Relaxed structures from a DFT study of Ruddlesden-Popper Ba3Zr2O7; (001) film at 0% biaxial strain

They can include metastable forms, forms that only their symmetry keeps from distorting, and reference structures, such as a clean host or a free molecule. Many lattices were held, and may come from another functional. Learned potentials proposed many of the starting structures, and made any amorphous part.

A crystal, started in the Ruddlesden–Popper n = 2 structure (Ba3Zr2O7), relaxed in PBEsol while clamped as a (001) film:
{"group": "I4/mmm", "cell": {"a": 4.182, "c": 21.653}, "sites": [["Ba", "2b", 0, 0, 0.5], ["Ba", "4e", 0, 0, 0.3142], ["O", "2a", 0, 0, 0], ["O", "4e", 0, 0, 0.1939], ["O", "8g", 0, 0.5, 0.0964], ["Zr", "4e", 0, 0, 0.0976]]}

A crystal, started in the Ruddlesden–Popper n = 2 structure (Ba3Zr2O7), relaxed in PBEsol while clamped as a (001) film:
{"group": "Cmcm", "cell": {"a": 21.642, "b": 5.914, "c": 5.914}, "sites": [["Ba", "4c", 0, 0.2495, 0.25], ["Ba", "8g", 0.186, 0.2546, 0.25], ["O", "4c", 0, 0.2307, 0.75], ["O", "8e", 0.0929, 0.5, 0], ["O", "8e", 0.0999, 0, 0], ["O", "8g", 0.1937, 0.2699, 0.75], ["Zr", "8g", 0.0976, 0.2497, 0.75]]}

A crystal, started in the Ruddlesden–Popper n = 2 structure (Ba3Zr2O7), relaxed in r2SCAN+rVV10 while clamped as a (001) film:
{"group": "I4/mmm", "cell": {"a": 4.191, "c": 21.79}, "sites": [["Ba", "2b", 0, 0, 0.5], ["Ba", "4e", 0, 0, 0.3139], ["O", "2a", 0, 0, 0], ["O", "4e", 0, 0, 0.1933], ["O", "8g", 0, 0.5, 0.0961], ["Zr", "4e", 0, 0, 0.0973]]}

A crystal, started in the Ruddlesden–Popper n = 2 structure (Ba3Zr2O7), relaxed in LDA while clamped as a (001) film:
{"group": "Cmcm", "cell": {"a": 21.458, "b": 5.868, "c": 5.868}, "sites": [["Ba", "4c", 0, 0.2494, 0.25], ["Ba", "8g", 0.186, 0.2548, 0.25], ["O", "4c", 0, 0.227, 0.75], ["O", "8e", 0.0922, 0.5, 0], ["O", "8e", 0.1005, 0, 0], ["O", "8g", 0.194, 0.2731, 0.75], ["Zr", "8g", 0.0976, 0.2497, 0.75]]}
